Relaxed point defects in MgB7 (Imma)

Each is one defect in a periodic cell, named by the atoms that it adds and removes. Nearby atoms may have rearranged, and its site needn't be the most stable one. Unless it was free, the lattice is the bulk crystal's, which may come from another functional.

Ru in place of one B atom (B111Mg16Ru, charge -1), loosely relaxed in r2SCAN:
128
Lattice="-5.9572 0 -8.1004 -5.9572 0 8.1004 0 10.4365 0" pbc="T T T"
B -5.975 6.958 -7.903
B -5.983 8.702 -7.895
B -6.899 5.883 -6.784
B -5.043 5.891 -6.788
B -6.897 9.78 -6.774
B -5.048 9.774 -6.778
B -5.965 0.869 -6.68
B -5.967 4.361 -6.686
Mg -5.939 7.874 -5.117
B -5.944 1.501 -5.001
B -5.957 3.735 -5.002
B -4.39 0.87 -4.502
B -7.452 0.82 -4.379
B -7.467 4.396 -4.413
B -4.441 4.403 -4.435
B -2.932 3.513 -3.928
B -8.933 1.732 -3.82
B -8.941 3.477 -3.838
B -7.472 6.021 -3.693
B -4.451 6.023 -3.7
B -7.474 9.637 -3.654
B -4.438 9.712 -3.675
B -5.958 6.653 -3.118
B -3.613 0.929 -2.972
B -5.969 9.024 -3.049
Mg -5.785 2.652 -2.943
B -8.032 0.649 -2.687
B -9.877 0.658 -2.71
B -8.015 4.546 -2.726
B -3.902 4.547 -2.745
B -9.876 4.551 -2.727
B -2.049 4.555 -2.749
B -8.947 6.069 -2.62
B -2.985 6.075 -2.638
B -8.952 9.566 -2.593
B -2.981 9.685 -2.63
Mg -7.479 7.805 -2.064
Mg -4.468 7.831 -2.047
Mg -1.521 7.849 -2.023
Ru -4.854 0.579 -1.593
B -5.965 6.08 -1.416
B -6.939 0.626 -1.283
B -6.889 4.544 -1.319
B -5.038 4.564 -1.321
B -6.072 9.402 -1.296
Mg -8.773 2.548 -1.11
Mg -3.245 2.62 -1.053
B -2.994 6.662 -0.952
B -8.95 6.69 -0.934
B -8.969 8.923 -0.907
B -3.014 9.023 -0.912
B -10.46 6.035 -0.368
B -7.44 6.019 -0.362
B -4.511 6.034 -0.363
B -1.479 6.033 -0.369
B -10.468 9.602 -0.354
B -1.485 9.645 -0.361
B -7.481 9.555 -0.29
B -5.965 1.716 -0.182
B -5.981 3.47 -0.174
B -4.537 9.476 -0.208
B -5.989 6.916 0.244
B -10.454 4.407 0.349
B -6.011 8.614 0.307
B -10.448 0.807 0.355
B -7.43 0.785 0.387
B -4.492 0.775 0.441
B -1.476 0.827 0.356
B -7.433 4.401 0.365
B -4.503 4.4 0.363
B -1.48 4.397 0.35
B -8.938 1.463 0.906
B -8.941 3.743 0.917
B -2.989 3.755 0.944
B -2.973 1.433 0.981
Mg -8.841 7.829 1.103
Mg -3.025 7.839 1.09
B -6.896 5.864 1.324
B -5.04 5.863 1.328
B -5.962 0.842 1.439
B -5.968 4.346 1.428
B -6.909 9.725 1.364
B -5.055 9.715 1.414
Mg -10.43 2.618 1.977
Mg -7.434 2.602 1.992
Mg -4.469 2.597 2.013
Mg -1.498 2.607 2.019
B -8.901 0.85 2.534
B -8.931 4.385 2.592
B -2.986 4.354 2.627
B -2.966 0.857 2.664
B -9.873 5.899 2.713
B -8.014 5.915 2.718
B -3.914 5.881 2.732
B -2.058 5.879 2.726
B -9.88 9.788 2.725
B -8.019 9.754 2.732
B -3.914 9.765 2.78
B -2.048 9.775 2.753
Mg -5.965 7.836 2.936
B -5.925 1.478 3.102
B -5.957 3.73 3.113
B -7.383 0.791 3.606
B -4.44 0.816 3.707
B -7.455 4.438 3.662
B -4.454 4.399 3.689
B -8.951 6.976 3.851
B -2.983 6.951 3.854
B -8.956 8.731 3.874
B -2.977 8.698 3.876
B -8.768 1.801 4.031
B -4.458 6.034 4.412
B -7.47 6.052 4.403
B -7.449 9.632 4.406
B -4.448 9.617 4.444
B -5.969 6.713 4.983
B -5.962 8.946 4.992
Mg -5.969 2.601 5.161
B -7.88 0.717 5.281
Mg -4.485 7.819 6.088
B -5.973 6.085 6.67
B -5.974 9.573 6.678
B -6.863 0.683 6.76
B -5.03 0.656 6.786
B -6.894 4.553 6.764
B -5.041 4.556 6.771
B -5.956 1.737 7.893
B -5.963 3.484 7.889

Ru in place of one B atom (B111Mg16Ru, charge +1), loosely relaxed in r2SCAN:
128
Lattice="-5.9572 0 -8.1004 -5.9572 0 8.1004 0 10.4365 0" pbc="T T T"
B -5.957 6.956 -7.899
B -5.958 8.701 -7.904
B -6.889 5.886 -6.775
B -5.026 5.886 -6.775
B -6.898 9.758 -6.78
B -5.017 9.758 -6.78
B -5.957 4.361 -6.669
B -5.958 0.838 -6.622
Mg -4.474 2.594 -6.083
Mg -5.957 7.759 -5.187
B -5.957 3.772 -4.976
B -7.714 0.664 -4.5
B -4.201 0.665 -4.5
Ru -5.957 1.498 -4.383
B -7.485 4.426 -4.411
B -4.43 4.427 -4.41
B -8.987 1.727 -3.889
B -2.928 1.727 -3.889
B -8.945 3.478 -3.857
B -2.97 3.479 -3.857
B -7.476 6.052 -3.686
B -4.439 6.052 -3.686
B -7.518 9.567 -3.733
B -4.397 9.567 -3.732
B -5.958 8.965 -3.173
B -5.957 6.702 -3.111
B -8.031 0.647 -2.773
B -3.884 0.647 -2.773
Mg -5.957 3.36 -2.779
B -9.883 0.663 -2.746
B -2.032 0.663 -2.746
B -9.872 4.547 -2.722
B -2.042 4.547 -2.722
B -8.03 4.58 -2.715
B -3.885 4.58 -2.715
B -8.945 6.086 -2.613
B -2.97 6.086 -2.613
B -8.97 9.554 -2.648
B -2.945 9.555 -2.648
Mg -7.452 7.845 -2.036
Mg -4.463 7.845 -2.036
B -5.957 9.589 -1.478
B -6.882 0.676 -1.39
B -5.033 0.676 -1.39
B -5.958 6.126 -1.399
B -6.921 4.635 -1.259
B -4.994 4.635 -1.259
Mg -8.973 2.602 -1.105
Mg -2.94 2.602 -1.105
B -8.946 8.97 -0.953
B -2.969 8.969 -0.954
B -8.938 6.707 -0.934
B -2.976 6.707 -0.933
B -10.445 6.036 -0.357
B -1.47 6.036 -0.357
B -10.448 9.629 -0.369
B -7.431 9.635 -0.407
B -4.484 9.635 -0.407
B -1.467 9.629 -0.368
B -5.957 1.76 -0.264
B -7.432 6.072 -0.335
B -4.483 6.072 -0.335
B -5.957 3.519 -0.198
B -5.957 6.989 0.216
B -5.957 8.722 0.16
B -7.423 0.83 0.301
B -4.491 0.83 0.301
B -10.44 0.815 0.374
B -1.475 0.815 0.374
B -10.445 4.408 0.37
B -7.432 4.43 0.39
B -4.482 4.43 0.39
B -1.469 4.408 0.37
B -8.921 1.475 0.908
B -2.994 1.475 0.908
B -8.939 3.747 0.943
B -2.976 3.748 0.943
Mg -8.91 7.825 1.082
Mg -3.004 7.825 1.082
B -6.884 5.909 1.346
B -5.031 5.909 1.346
B -6.864 9.781 1.266
B -5.05 9.781 1.266
B -5.957 0.882 1.365
B -5.957 4.376 1.438
Mg -7.437 2.618 2.002
Mg -4.478 2.618 2.002
Mg -1.483 2.593 2.018
B -8.839 0.821 2.55
B -3.076 0.821 2.55
B -8.935 4.356 2.627
B -2.979 4.356 2.627
B -9.856 5.892 2.733
B -8.003 5.883 2.741
B -3.912 5.883 2.741
B -2.059 5.892 2.733
B -9.783 9.702 2.671
B -7.935 9.733 2.693
B -3.98 9.733 2.693
B -2.132 9.701 2.671
Mg -5.957 7.858 2.962
B -5.957 1.478 3.072
B -5.957 3.74 3.118
B -7.423 0.799 3.656
B -4.492 0.799 3.656
B -7.461 4.401 3.693
B -4.453 4.401 3.693
B -8.885 8.664 3.833
B -3.03 8.664 3.833
B -8.91 6.945 3.853
B -3.005 6.945 3.853
B -7.458 6.025 4.422
B -4.457 6.025 4.422
B -7.441 9.602 4.393
B -4.474 9.602 4.393
B -5.957 6.688 4.993
B -5.957 8.963 4.997
Mg -5.957 2.586 5.129
Mg -7.432 7.822 6.087
Mg -4.483 7.822 6.087
B -5.957 6.077 6.681
B -5.957 9.582 6.674
B -6.877 0.674 6.786
B -5.037 0.674 6.786
B -6.884 4.551 6.787
B -5.031 4.551 6.787
B -5.957 1.743 7.925
B -5.957 3.485 7.913

Ru in place of one B atom (B111Mg16Ru, charge +3), loosely relaxed in r2SCAN:
128
Lattice="-5.9572 0 -8.1004 -5.9572 0 8.1004 0 10.4365 0" pbc="T T T"
B -5.957 6.935 -7.888
B -5.957 8.679 -7.892
B -5.957 0.86 -6.881
B -6.899 5.849 -6.786
B -5.015 5.849 -6.786
B -6.905 9.789 -6.804
B -5.009 9.789 -6.804
B -5.957 4.32 -6.741
Mg -7.41 2.554 -5.974
Mg -4.504 2.554 -5.974
Mg -5.958 7.652 -5.2
B -5.957 4.037 -5.019
Ru -5.957 0.402 -4.898
B -7.51 4.397 -4.391
B -4.404 4.398 -4.391
B -7.765 0.823 -4.334
B -4.149 0.823 -4.334
B -9.052 1.774 -3.794
B -2.862 1.774 -3.794
B -8.97 3.494 -3.836
B -2.944 3.494 -3.836
B -7.473 6.029 -3.685
B -4.441 6.029 -3.685
B -7.528 9.648 -3.679
B -4.386 9.648 -3.68
B -5.957 6.672 -3.121
B -5.957 9.024 -3.132
Mg -5.957 2.526 -2.951
B -8.126 0.699 -2.655
B -3.788 0.699 -2.655
B -9.872 4.569 -2.728
B -8.017 4.559 -2.712
B -3.897 4.56 -2.712
B -2.042 4.57 -2.728
B -8.941 6.087 -2.62
B -2.973 6.087 -2.62
B -8.979 9.578 -2.607
B -2.935 9.578 -2.607
Mg -10.432 7.805 -2.001
Mg -7.438 7.831 -2.024
Mg -4.476 7.831 -2.025
Mg -1.482 7.805 -2.001
B -5.957 6.082 -1.416
B -5.957 9.608 -1.439
B -6.9 0.68 -1.32
B -5.014 0.68 -1.32
B -6.888 4.554 -1.318
B -5.026 4.554 -1.318
Mg -8.935 2.715 -1.102
Mg -2.978 2.715 -1.102
B -8.93 6.692 -0.939
B -2.984 6.692 -0.939
B -8.928 8.953 -0.934
B -2.986 8.953 -0.934
B -10.44 6.023 -0.367
B -7.427 6.032 -0.361
B -4.487 6.032 -0.362
B -1.473 6.023 -0.367
B -10.428 9.615 -0.367
B -7.431 9.631 -0.367
B -4.483 9.631 -0.367
B -1.486 9.615 -0.367
B -5.957 1.751 -0.197
B -5.957 3.489 -0.197
B -5.957 6.961 0.198
B -5.957 8.707 0.182
B -10.403 0.84 0.292
B -1.511 0.84 0.292
B -7.426 0.816 0.365
B -4.488 0.816 0.365
B -10.437 4.381 0.353
B -7.431 4.403 0.369
B -4.483 4.403 0.369
B -1.477 4.381 0.353
B -8.942 1.524 0.93
B -2.972 1.524 0.93
B -8.956 3.702 0.957
B -2.958 3.702 0.957
Mg -8.814 7.78 1.086
Mg -3.101 7.78 1.086
B -6.885 5.887 1.322
B -5.029 5.887 1.321
B -6.866 9.772 1.305
B -5.048 9.772 1.305
B -5.957 0.869 1.423
B -5.957 4.367 1.428
Mg -7.416 2.635 1.996
Mg -4.498 2.635 1.996
B -8.825 0.867 2.602
B -3.089 0.867 2.602
B -8.926 4.346 2.618
B -2.988 4.346 2.618
B -9.855 5.865 2.722
B -8 5.881 2.73
B -3.914 5.881 2.73
B -2.059 5.865 2.722
B -9.767 9.787 2.712
B -7.947 9.754 2.718
B -3.967 9.754 2.718
B -2.147 9.787 2.712
Mg -5.957 7.798 2.956
B -5.957 1.5 3.096
B -5.957 3.748 3.12
B -7.407 0.817 3.68
B -4.507 0.817 3.68
B -7.455 4.414 3.685
B -4.459 4.414 3.685
B -8.932 6.95 3.842
B -2.982 6.95 3.842
B -8.912 8.684 3.831
B -3.002 8.684 3.831
B -7.46 6.04 4.414
B -4.454 6.04 4.414
B -7.443 9.605 4.408
B -4.471 9.605 4.408
B -5.957 6.704 4.99
B -5.957 8.925 5.007
Mg -5.957 2.632 5.142
B -7.925 0.667 5.38
B -3.99 0.667 5.38
B -6.862 0.659 6.749
B -5.052 0.659 6.749
B -5.957 6.074 6.679
B -5.957 9.551 6.695
B -6.889 4.556 6.771
B -5.025 4.556 6.771
B -5.957 1.762 7.829
B -5.957 3.48 7.861

Ru in place of one B atom (B111Mg16Ru, charge -3), loosely relaxed in r2SCAN:
128
Lattice="-5.9572 0 -8.1004 -5.9572 0 8.1004 0 10.4365 0" pbc="T T T"
B -5.965 6.945 -7.891
B -5.969 8.689 -7.882
B -6.892 5.873 -6.779
B -5.034 5.876 -6.778
B -6.892 9.77 -6.775
B -5.033 9.767 -6.762
B -5.961 0.855 -6.672
B -5.964 4.346 -6.685
Mg -4.461 2.596 -6.059
Mg -5.88 7.916 -5.094
B -5.945 1.487 -4.957
B -5.958 3.743 -5.007
B -7.478 0.817 -4.383
B -4.374 0.856 -4.4
B -7.472 4.396 -4.412
B -4.434 4.392 -4.416
B -2.923 3.48 -3.892
B -8.953 1.72 -3.834
B -8.947 3.468 -3.831
B -7.466 6.026 -3.689
B -4.442 6.021 -3.684
B -7.48 9.644 -3.67
B -4.388 9.692 -3.63
B -5.952 6.651 -3.111
B -5.954 9.076 -3.049
Mg -5.942 2.858 -2.93
B -3.528 0.776 -2.834
B -8.109 0.646 -2.689
B -9.87 4.546 -2.72
B -8.015 4.549 -2.714
B -3.907 4.545 -2.724
B -2.048 4.544 -2.733
B -2.881 9.586 -2.651
B -8.936 6.073 -2.616
B -2.982 6.072 -2.621
B -8.968 9.547 -2.626
Mg -7.446 7.835 -2.05
Mg -1.488 7.816 -2.016
Mg -4.478 7.868 -2.02
Ru -5.079 0.827 -1.722
B -5.959 6.103 -1.402
B -7.109 0.674 -1.276
B -6.892 4.584 -1.289
B -5.041 4.587 -1.3
B -6.06 9.502 -1.336
Mg -8.725 2.498 -1.068
Mg -3.304 2.556 -1.084
B -2.966 8.973 -0.951
B -8.944 6.71 -0.926
B -2.98 6.68 -0.943
B -8.972 8.903 -0.923
B -10.449 6.026 -0.359
B -4.502 6.047 -0.353
B -1.475 6.022 -0.364
B -7.434 6.05 -0.35
B -1.47 9.615 -0.36
B -10.456 9.591 -0.349
B -7.496 9.588 -0.328
B -4.5 9.578 -0.341
B -6.077 1.776 -0.184
B -6.015 3.511 -0.143
B -5.975 6.961 0.245
B -5.964 8.669 0.247
B -4.498 0.802 0.322
B -1.475 0.809 0.349
B -10.449 0.8 0.369
B -7.494 0.783 0.39
B -10.451 4.392 0.359
B -7.441 4.437 0.392
B -4.507 4.411 0.374
B -1.474 4.39 0.355
B -8.943 3.736 0.939
B -2.983 3.744 0.939
B -2.981 1.44 0.955
B -8.965 1.456 0.962
Mg -8.795 7.889 1.11
Mg -3.121 7.899 1.057
B -6.892 5.912 1.342
B -5.036 5.889 1.342
B -6.904 9.746 1.316
B -5.023 9.749 1.323
B -5.965 0.864 1.387
B -5.974 4.382 1.449
Mg -7.424 2.589 1.987
Mg -4.493 2.583 1.961
Mg -1.494 2.585 2.02
B -8.901 0.834 2.591
B -2.98 0.856 2.641
B -2.984 4.344 2.627
B -8.926 4.365 2.616
B -9.868 5.882 2.726
B -8.014 5.905 2.734
B -3.905 5.878 2.737
B -2.051 5.873 2.727
B -7.976 9.736 2.718
B -9.863 9.775 2.747
B -3.916 9.769 2.731
B -2.049 9.779 2.742
Mg -5.981 7.909 2.904
B -5.927 1.459 3.072
B -5.952 3.727 3.12
B -7.375 0.769 3.607
B -4.455 0.806 3.68
B -7.456 4.422 3.677
B -4.449 4.391 3.694
B -2.977 6.945 3.846
B -2.974 8.691 3.848
B -8.941 6.956 3.853
B -8.922 8.699 3.858
B -8.771 1.747 4.115
B -7.466 6.037 4.413
B -4.448 6.024 4.414
B -7.405 9.563 4.364
B -4.451 9.589 4.404
B -5.955 6.707 4.974
B -5.936 8.902 4.978
Mg -6.032 2.534 5.144
B -7.82 0.634 5.278
B -3.953 0.629 5.358
Mg -4.475 7.803 6.083
B -5.961 6.072 6.678
B -5.951 9.549 6.686
B -6.842 0.644 6.76
B -5.021 0.634 6.792
B -6.886 4.543 6.771
B -5.032 4.545 6.776
B -5.951 1.719 7.89
B -5.958 3.468 7.889

Ru in place of one B atom (B111Mg16Ru, charge -2, atomic moments summing to 0.7 μB), loosely relaxed in r2SCAN:
128
Lattice="-5.9572 0 -8.1004 -5.9572 0 8.1004 0 10.4365 0" pbc="T T T"
B -5.974 6.953 -7.898
B -5.981 8.697 -7.887
B -6.898 5.878 -6.782
B -5.041 5.885 -6.785
B -6.896 9.778 -6.771
B -5.044 9.771 -6.769
B -5.963 0.865 -6.673
B -5.967 4.355 -6.686
Mg -5.905 7.89 -5.107
B -5.943 1.496 -4.983
B -5.958 3.739 -5.003
B -4.381 0.868 -4.459
B -7.462 0.817 -4.378
B -7.471 4.395 -4.413
B -4.438 4.399 -4.428
B -2.927 3.504 -3.921
B -8.941 1.726 -3.824
B -8.944 3.473 -3.835
B -7.471 6.023 -3.692
B -4.448 6.023 -3.695
B -7.479 9.637 -3.657
B -4.423 9.702 -3.662
B -5.956 6.654 -3.117
B -5.965 9.036 -3.049
B -3.561 0.906 -2.913
Mg -5.826 2.717 -2.938
B -9.893 0.646 -2.72
B -8.065 0.644 -2.688
B -9.876 4.548 -2.724
B -8.016 4.546 -2.724
B -3.902 4.545 -2.74
B -2.049 4.55 -2.745
B -8.945 6.07 -2.619
B -2.984 6.072 -2.632
B -8.962 9.557 -2.605
B -2.957 9.672 -2.627
Mg -7.469 7.814 -2.057
Mg -4.473 7.847 -2.026
Mg -1.521 7.845 -2.023
Ru -4.957 0.655 -1.65
B -5.964 6.087 -1.413
B -7.01 0.641 -1.283
B -6.89 4.557 -1.312
B -5.04 4.57 -1.316
B -6.074 9.428 -1.312
Mg -8.71 2.521 -1.091
Mg -3.262 2.588 -1.051
B -2.989 6.656 -0.952
B -8.95 6.696 -0.93
B -8.974 8.916 -0.914
B -3.002 9.027 -0.925
B -10.458 6.032 -0.365
B -7.437 6.031 -0.36
B -4.507 6.033 -0.362
B -1.48 6.027 -0.369
B -1.481 9.638 -0.358
B -10.466 9.597 -0.349
B -7.492 9.573 -0.309
B -6.012 1.739 -0.195
B -5.997 3.485 -0.167
B -4.523 9.516 -0.248
B -5.983 6.931 0.244
B -5.993 8.633 0.282
B -10.449 0.803 0.363
B -7.459 0.784 0.384
B -4.49 0.781 0.4
B -1.475 0.823 0.355
B -10.454 4.402 0.351
B -7.437 4.415 0.374
B -4.506 4.4 0.367
B -1.478 4.391 0.351
B -8.951 1.463 0.928
B -8.944 3.74 0.922
B -2.987 3.75 0.943
B -2.974 1.434 0.98
Mg -8.804 7.857 1.105
Mg -3.058 7.859 1.062
B -6.895 5.88 1.329
B -5.04 5.871 1.331
B -6.909 9.733 1.343
B -5.961 0.856 1.413
B -5.971 4.356 1.434
B -5.045 9.728 1.382
Mg -10.426 2.611 2.002
Mg -7.432 2.596 1.992
Mg -4.479 2.589 1.99
Mg -1.496 2.599 2.023
B -8.9 0.844 2.554
B -2.987 4.349 2.627
B -8.929 4.38 2.599
B -2.971 0.857 2.66
B -9.871 5.895 2.717
B -8.014 5.915 2.723
B -3.913 5.879 2.733
B -2.058 5.876 2.726
B -8.003 9.749 2.726
B -9.876 9.786 2.738
B -3.918 9.766 2.765
B -2.05 9.776 2.751
Mg -5.955 7.868 2.925
B -5.925 1.471 3.087
B -5.956 3.726 3.114
B -7.374 0.78 3.605
B -4.446 0.812 3.698
B -7.454 4.434 3.666
B -4.453 4.395 3.691
B -2.984 6.948 3.85
B -8.947 6.971 3.853
B -8.943 8.724 3.879
B -2.978 8.694 3.866
B -8.765 1.786 4.053
B -7.469 6.047 4.406
B -4.457 6.03 4.413
B -7.43 9.608 4.385
B -4.451 9.605 4.432
B -5.967 6.714 4.98
B -5.955 8.928 4.989
Mg -5.972 2.57 5.155
B -7.843 0.686 5.272
Mg -4.486 7.812 6.09
B -5.971 6.081 6.672
B -5.968 9.564 6.684
B -5.026 0.647 6.792
B -6.852 0.67 6.76
B -6.892 4.548 6.765
B -5.04 4.552 6.771
B -5.952 1.73 7.894
B -5.96 3.477 7.888

Ru in place of one B atom (B111Mg16Ru, atomic moments summing to 0.7 μB), loosely relaxed in r2SCAN:
128
Lattice="-5.9572 0 -8.1004 -5.9572 0 8.1004 0 10.4365 0" pbc="T T T"
B -5.957 6.914 -7.959
B -5.957 8.632 -7.954
B -6.878 5.874 -6.794
B -5.035 5.874 -6.794
B -5.957 4.351 -6.683
Ru -5.957 0.843 -6.248
Mg -5.957 7.799 -5.171
B -5.957 3.707 -4.9
B -5.957 1.835 -4.538
B -7.465 0.845 -4.392
B -4.448 0.845 -4.392
B -7.475 4.424 -4.412
B -4.438 4.424 -4.412
B -8.947 1.741 -3.869
B -2.967 1.741 -3.869
B -8.938 3.487 -3.856
B -2.975 3.487 -3.855
B -7.468 6.041 -3.696
B -4.446 6.042 -3.696
B -7.468 9.622 -3.695
B -4.445 9.622 -3.695
B -5.957 6.696 -3.124
B -5.957 8.964 -3.126
B -9.863 0.657 -2.744
B -8.005 0.652 -2.726
B -3.909 0.652 -2.726
B -2.05 0.657 -2.744
B -9.863 4.55 -2.738
B -8.012 4.559 -2.73
B -3.902 4.56 -2.73
B -2.05 4.551 -2.738
Mg -5.958 2.778 -2.562
B -8.937 6.08 -2.626
B -2.976 6.08 -2.626
B -8.941 9.561 -2.644
B -2.973 9.561 -2.644
Mg -7.444 7.828 -2.044
Mg -4.469 7.828 -2.044
B -5.957 6.098 -1.426
B -5.957 9.573 -1.434
B -6.892 0.653 -1.323
B -5.022 0.653 -1.323
B -6.895 4.589 -1.31
B -5.019 4.589 -1.31
Mg -9.098 2.554 -1.086
Mg -2.817 2.554 -1.086
B -8.925 8.943 -0.97
B -2.989 8.942 -0.97
B -8.936 6.696 -0.946
B -2.978 6.696 -0.946
B -10.444 6.013 -0.381
B -1.47 6.013 -0.381
B -7.427 6.051 -0.364
B -4.486 6.051 -0.364
B -10.431 9.588 -0.408
B -7.429 9.615 -0.37
B -4.484 9.615 -0.37
B -1.483 9.587 -0.408
B -5.957 1.733 -0.209
B -5.957 3.501 -0.194
B -5.957 6.967 0.199
B -5.957 8.703 0.197
B -10.389 0.786 0.342
B -1.525 0.786 0.341
B -7.416 0.81 0.356
B -4.498 0.81 0.355
B -10.446 4.394 0.354
B -7.423 4.421 0.36
B -4.491 4.421 0.36
B -1.467 4.394 0.354
B -8.905 1.458 0.928
B -3.009 1.459 0.928
B -8.917 3.766 0.918
B -2.997 3.766 0.918
Mg -8.992 7.853 1.082
Mg -2.922 7.853 1.082
B -6.884 5.897 1.319
B -5.03 5.897 1.319
B -10.892 9.578 1.268
B -1.021 9.578 1.268
B -6.888 9.771 1.314
B -5.026 9.771 1.314
B -5.957 0.858 1.418
B -5.957 4.369 1.424
Mg -7.434 2.61 2.005
Mg -4.479 2.61 2.005
Mg -10.351 2.69 2.043
Mg -1.563 2.69 2.043
B -8.926 0.868 2.614
B -2.988 0.868 2.614
B -8.923 4.376 2.615
B -2.99 4.376 2.615
B -9.864 5.89 2.718
B -8.005 5.896 2.723
B -3.908 5.896 2.723
B -2.049 5.89 2.718
B -9.87 9.747 2.713
B -2.043 9.747 2.713
B -8.009 9.774 2.722
B -3.905 9.774 2.722
Mg -5.957 7.819 2.928
B -5.957 1.469 3.098
B -5.957 3.747 3.11
B -7.461 0.809 3.676
B -4.452 0.809 3.676
B -7.463 4.408 3.681
B -4.45 4.408 3.681
B -8.934 6.96 3.842
B -2.98 6.96 3.842
B -8.929 8.703 3.852
B -2.985 8.703 3.851
B -7.465 6.034 4.405
B -4.448 6.034 4.405
B -7.461 9.619 4.406
B -4.452 9.619 4.406
B -5.957 6.689 4.975
B -5.957 8.951 4.961
Mg -5.958 2.566 5.131
Mg -7.439 7.819 6.067
Mg -4.474 7.819 6.067
B -5.957 6.049 6.65
B -5.957 9.557 6.651
B -6.879 0.66 6.773
B -5.035 0.66 6.773
B -6.881 4.527 6.762
B -5.032 4.527 6.762
B -5.957 1.712 7.948
B -5.957 3.459 7.892

Ru in place of one B atom (B111Mg16Ru, charge +2, atomic moments summing to 0.9 μB), loosely relaxed in r2SCAN:
128
Lattice="-5.9572 0 -8.1004 -5.9572 0 8.1004 0 10.4365 0" pbc="T T T"
B -5.957 6.936 -7.883
B -5.957 8.683 -7.879
B -5.957 0.855 -6.887
B -6.897 5.848 -6.783
B -5.017 5.847 -6.783
B -6.911 9.787 -6.8
B -5.003 9.787 -6.8
B -5.957 4.318 -6.735
Mg -7.415 2.539 -5.98
Mg -4.499 2.539 -5.98
Mg -5.957 7.684 -5.194
B -5.957 4.004 -5.013
Ru -5.957 0.483 -4.906
B -7.508 4.396 -4.392
B -4.406 4.397 -4.392
B -7.779 0.825 -4.329
B -4.135 0.825 -4.329
B -9.061 1.769 -3.798
B -2.853 1.77 -3.798
B -8.971 3.492 -3.835
B -2.943 3.492 -3.835
B -7.475 6.029 -3.686
B -4.439 6.029 -3.686
B -7.541 9.65 -3.67
B -4.373 9.65 -3.67
B -5.957 6.668 -3.126
B -5.957 9.048 -3.138
Mg -5.957 2.498 -2.968
B -8.126 0.689 -2.659
B -3.787 0.689 -2.659
B -9.872 4.568 -2.727
B -8.018 4.558 -2.713
B -3.896 4.559 -2.713
B -2.042 4.569 -2.727
B -8.941 6.088 -2.62
B -2.973 6.088 -2.62
B -8.982 9.568 -2.606
B -2.932 9.568 -2.606
Mg -10.433 7.811 -2.004
Mg -7.438 7.841 -2.034
Mg -4.476 7.841 -2.034
Mg -1.481 7.811 -2.004
B -5.957 6.089 -1.418
B -5.957 9.614 -1.44
B -6.904 0.683 -1.321
B -5.01 0.683 -1.321
B -6.888 4.559 -1.32
B -5.026 4.559 -1.32
Mg -8.928 2.678 -1.094
Mg -2.986 2.679 -1.094
B -8.933 6.696 -0.938
B -2.981 6.696 -0.938
B -8.933 8.951 -0.935
B -2.981 8.951 -0.936
B -10.44 6.023 -0.363
B -7.427 6.038 -0.362
B -4.487 6.038 -0.362
B -1.474 6.023 -0.363
B -10.433 9.605 -0.365
B -7.432 9.636 -0.372
B -4.482 9.636 -0.371
B -1.481 9.605 -0.365
B -5.957 1.751 -0.207
B -5.957 3.491 -0.202
B -5.957 6.966 0.197
B -5.957 8.713 0.178
B -10.408 0.832 0.3
B -1.506 0.832 0.3
B -7.426 0.827 0.359
B -4.488 0.827 0.359
B -10.437 4.379 0.355
B -7.432 4.407 0.367
B -4.482 4.407 0.367
B -1.477 4.379 0.355
B -8.933 1.515 0.93
B -2.981 1.515 0.93
B -8.95 3.705 0.954
B -2.964 3.706 0.954
Mg -8.838 7.81 1.086
Mg -3.076 7.81 1.086
B -6.885 5.891 1.321
B -5.029 5.891 1.321
B -6.868 9.778 1.301
B -5.046 9.778 1.301
B -5.957 0.871 1.416
B -5.957 4.367 1.426
Mg -7.417 2.628 2
Mg -4.497 2.627 2
B -8.827 0.873 2.605
B -3.086 0.872 2.605
B -8.926 4.345 2.619
B -2.988 4.345 2.618
B -9.854 5.866 2.723
B -8 5.881 2.729
B -3.914 5.881 2.729
B -2.06 5.866 2.723
B -9.778 9.793 2.715
B -7.952 9.756 2.719
B -3.962 9.756 2.719
B -2.136 9.792 2.715
Mg -5.957 7.819 2.956
B -5.957 1.488 3.096
B -5.957 3.748 3.119
B -7.404 0.811 3.679
B -4.51 0.811 3.679
B -7.456 4.413 3.686
B -4.459 4.413 3.686
B -8.93 6.951 3.841
B -2.984 6.951 3.842
B -8.916 8.689 3.838
B -2.998 8.689 3.838
B -7.46 6.039 4.413
B -4.454 6.039 4.413
B -7.442 9.604 4.408
B -4.472 9.604 4.408
B -5.957 6.704 4.989
B -5.957 8.929 5
Mg -5.957 2.604 5.141
B -7.924 0.657 5.381
B -3.99 0.657 5.382
B -5.957 6.076 6.682
B -5.957 9.548 6.695
B -6.866 0.65 6.755
B -5.048 0.65 6.754
B -6.889 4.556 6.773
B -5.025 4.556 6.773
B -5.957 1.754 7.832
B -5.957 3.476 7.863
